Relaxed structures: Imma BaAg2(011) on Pmmn Cu3Al(100)

5 cells of BaAg2(011) on 6 of Cu3Al(100), with [01-1] along [02-1]; the film is strained by −0.2% and −3.7% in the plane and +1.9% along its normal. The learned potential PET-MAD placed the film on the substrate, for up to three pairs of terminations. DFT then relaxed up to 6 Å on each side of the interface, with the rest of the substrate held and the rest of the film rigid, and the same atoms of each slab alone.

The interface (40 Ag, 36 Al, 20 Ba and 108 Cu atoms), relaxed in r2SCAN+rVV10:
204
Lattice="4.4982 10.1922 0 -13.4946 0 0 0 0 35.84" pbc="T T F"
Al -9.737 2.546 6.677
Al -5.239 2.546 6.677
Al -0.74 2.546 6.677
Al -9.737 7.642 6.677
Al -5.239 7.642 6.677
Al -0.74 7.642 6.677
Cu -11.986 1.272 6.769
Cu -7.488 1.272 6.769
Cu -2.99 1.272 6.769
Cu -7.492 3.82 6.77
Cu -2.993 3.82 6.77
Cu 1.505 3.82 6.77
Cu -9.742 5.094 6.769
Cu -5.243 5.094 6.769
Cu -0.745 5.094 6.769
Cu -7.488 6.368 6.769
Cu -2.99 6.368 6.769
Cu 1.508 6.368 6.769
Cu -7.492 8.916 6.77
Cu -2.993 8.916 6.77
Cu 1.505 8.916 6.77
Cu -5.243 10.19 6.769
Cu -0.745 10.19 6.769
Cu 3.753 10.19 6.769
Al -12.76 0 8.834
Al -8.262 0 8.834
Al -3.764 0 8.834
Cu -10.516 1.283 8.844
Cu -6.018 1.283 8.844
Cu -1.52 1.283 8.844
Cu -8.276 2.546 8.847
Cu -3.778 2.546 8.847
Cu 0.72 2.546 8.847
Cu -10.518 3.812 8.841
Cu -6.02 3.812 8.841
Cu -1.522 3.812 8.841
Al -8.262 5.096 8.834
Al -3.764 5.096 8.834
Al 0.734 5.096 8.834
Cu -10.516 6.379 8.844
Cu -6.018 6.379 8.844
Cu -1.52 6.379 8.844
Cu -8.276 7.642 8.847
Cu -3.778 7.642 8.847
Cu 0.72 7.642 8.847
Cu -6.02 8.908 8.841
Cu -1.522 8.908 8.841
Cu 2.976 8.908 8.841
Cu -9.747 -0.001 10.91
Cu -5.249 -0.001 10.91
Cu -0.75 -0.001 10.91
Cu -11.991 1.27 10.913
Cu -7.493 1.27 10.913
Cu -2.995 1.27 10.913
Al -9.751 2.549 10.915
Al -5.253 2.549 10.915
Al -0.755 2.549 10.915
Cu -7.492 3.824 10.913
Cu -2.994 3.824 10.913
Cu 1.504 3.824 10.913
Cu -9.747 5.095 10.91
Cu -5.249 5.095 10.91
Cu -0.75 5.095 10.91
Cu -7.493 6.366 10.913
Cu -2.995 6.366 10.913
Cu 1.503 6.366 10.913
Al -9.752 7.645 10.915
Al -5.253 7.645 10.915
Al -0.755 7.645 10.915
Cu -7.492 8.92 10.913
Cu -2.994 8.92 10.913
Cu 1.504 8.92 10.913
Al -12.761 0.001 12.997
Al -3.767 0.003 12.991
Cu -10.525 1.274 13.008
Cu -6.02 1.273 12.999
Cu -1.529 1.275 12.997
Cu -3.749 2.545 12.995
Cu 0.745 2.543 13.002
Cu -8.261 2.552 12.984
Cu -10.52 3.816 13.008
Cu -6.023 3.812 12.991
Cu -1.521 3.812 13.008
Al -8.266 5.095 12.988
Al -3.763 5.09 12.998
Al 0.723 5.1 12.993
Cu -10.528 6.371 12.994
Cu -6.021 6.367 13.009
Cu -1.526 6.372 13.009
Cu -8.251 7.648 12.996
Cu -3.76 7.642 12.987
Cu 0.744 7.639 12.998
Cu -6.027 8.91 13.006
Cu -1.521 8.905 12.997
Cu 2.978 8.909 13.004
Al -3.768 10.184 12.99
Cu -7.491 1.305 15.044
Cu -9.742 0.006 15.067
Cu -0.737 0.026 15.066
Cu -11.972 1.27 15.112
Cu -2.994 1.281 15.099
Al -9.721 2.547 15.099
Al -0.743 2.549 15.081
Al -5.219 2.582 15.068
Cu -7.482 3.842 15.079
Cu -2.983 3.845 15.101
Cu 1.502 3.85 15.065
Cu -9.733 5.117 15.063
Cu -5.229 5.097 15.061
Cu -0.748 5.111 15.096
Cu -7.498 6.385 15.079
Cu -2.989 6.391 15.082
Cu 1.518 6.364 15.095
Al -9.726 7.634 15.079
Al -5.225 7.68 15.09
Al -0.735 7.656 15.096
Cu -7.491 8.936 15.113
Cu -2.97 8.93 15.074
Cu 1.497 8.946 15.066
Cu -0.735 10.191 15.069
Cu -6.003 1.284 17.05
Cu 2.987 8.918 17.044
Al -8.209 0.008 17.102
Cu 0.784 2.568 17.131
Cu -10.501 3.834 17.081
Cu -6.018 6.359 17.05
Cu 0.796 7.63 17.136
Cu -10.491 1.238 17.194
Cu -1.563 1.254 17.198
Cu -3.777 2.553 17.197
Cu -6.049 3.807 17.186
Cu -1.504 3.781 17.166
Al -8.253 5.074 17.191
Al -3.763 5.128 17.208
Al 0.719 5.069 17.244
Cu -10.524 6.371 17.211
Cu -1.524 6.384 17.205
Cu -3.786 7.642 17.203
Cu -6.05 8.903 17.218
Cu -1.527 8.905 17.224
Al -8.297 10.191 17.249
Cu -8.261 2.526 17.264
Cu -8.279 7.638 17.273
Al 0.709 10.178 17.275
Ag -0.237 1.892 19.392
Ag -4.696 3.87 19.429
Ag -0.265 7.997 19.409
Ag -4.796 10.024 19.396
Ag -9.196 6.023 19.471
Ag -2.951 1.763 19.592
Ag -7.442 3.865 19.602
Ag 1.571 5.974 19.662
Ag -2.946 7.984 19.656
Ag -7.443 10.019 19.769
Ba -10.598 2.898 20.016
Ba -6.065 6.924 20.03
Ba -6.131 0.819 20.055
Ba -1.59 4.892 20.113
Ba 2.91 8.982 20.053
Ag -3.456 0.719 22.194
Ag -7.954 2.76 22.189
Ag 1.059 4.797 22.211
Ag -3.445 6.837 22.215
Ag -7.956 8.816 22.24
Ba -0.286 1.748 22.99
Ba -4.799 3.798 23.009
Ba -9.298 5.828 23.029
Ba -0.294 7.881 23.001
Ba -4.806 9.915 22.996
Ag -6.115 0.8 23.42
Ag -10.608 2.828 23.41
Ag -1.605 4.875 23.44
Ag -6.104 6.903 23.42
Ag 2.881 8.95 23.422
Ba -3.552 0.489 25.675
Ba -8.05 2.527 25.675
Ba 0.946 4.566 25.675
Ba -3.552 6.604 25.675
Ba -8.05 8.643 25.675
Ag -11.211 1.494 25.816
Ag -2.215 3.533 25.816
Ag -6.713 5.571 25.816
Ag 2.283 7.609 25.816
Ag -2.215 9.648 25.816
Ag -0.391 1.565 26.788
Ag -4.889 3.604 26.788
Ag -9.387 5.642 26.788
Ag -0.39 7.681 26.788
Ag -4.889 9.719 26.788
Ag -5.883 1.338 28.112
Ag -10.381 3.377 28.112
Ag -1.385 5.415 28.112
Ag -5.883 7.454 28.112
Ag 3.113 9.492 28.112
Ag -8.564 1.396 28.765
Ag 0.433 3.434 28.765
Ag -4.065 5.473 28.765
Ag -8.564 7.511 28.765
Ag 0.433 9.549 28.765
Ba -11.711 0.39 29.235
Ba -2.714 2.428 29.235
Ba -7.213 4.466 29.235
Ba 1.784 6.505 29.235
Ba -2.714 8.543 29.235

The strained slab of Imma BaAg2(011) alone (40 Ag and 20 Ba atoms), relaxed in r2SCAN+rVV10:
60
Lattice="4.4982 10.1922 0 -13.4946 0 0 0 0 23.04" pbc="T T F"
Ba -5.673 1.711 6.784
Ba -10.171 3.75 6.784
Ba -1.175 5.788 6.784
Ba -5.673 7.826 6.784
Ba 3.323 9.865 6.784
Ag -8.821 0.704 7.245
Ag 0.176 2.743 7.245
Ag -4.322 4.781 7.245
Ag -8.821 6.82 7.245
Ag 0.176 8.858 7.245
Ag -11.5 0.765 7.903
Ag -2.504 2.803 7.903
Ag -7.002 4.842 7.903
Ag 1.995 6.88 7.903
Ag -2.504 8.919 7.903
Ag -3.499 0.536 9.22
Ag -7.997 2.575 9.22
Ag 0.999 4.613 9.22
Ag -3.499 6.652 9.22
Ag -7.998 8.69 9.22
Ag -6.173 0.608 10.213
Ag -10.671 2.646 10.213
Ag -1.675 4.684 10.213
Ag -6.173 6.723 10.213
Ag 2.823 8.761 10.213
Ba -0.335 1.619 10.336
Ba -4.833 3.657 10.336
Ba -9.331 5.696 10.336
Ba -0.335 7.734 10.336
Ba -4.833 9.773 10.336
Ba -3.547 0.459 12.696
Ba -8.045 2.498 12.696
Ba 0.951 4.536 12.696
Ba -3.547 6.574 12.696
Ba -8.045 8.613 12.696
Ag -11.206 1.464 12.837
Ag -2.21 3.503 12.837
Ag -6.708 5.541 12.837
Ag 2.289 7.58 12.837
Ag -2.21 9.618 12.837
Ag -0.385 1.536 13.809
Ag -4.884 3.574 13.809
Ag -9.382 5.612 13.809
Ag -0.385 7.651 13.809
Ag -4.884 9.689 13.809
Ag -5.878 1.308 15.133
Ag -10.376 3.347 15.133
Ag -1.38 5.385 15.133
Ag -5.878 7.424 15.133
Ag 3.118 9.462 15.133
Ag -8.559 1.366 15.786
Ag 0.438 3.404 15.786
Ag -4.06 5.443 15.786
Ag -8.559 7.481 15.786
Ag 0.438 9.52 15.786
Ba -11.706 0.36 16.256
Ba -2.709 2.398 16.256
Ba -7.207 4.437 16.256
Ba 1.789 6.475 16.256
Ba -2.709 8.514 16.256
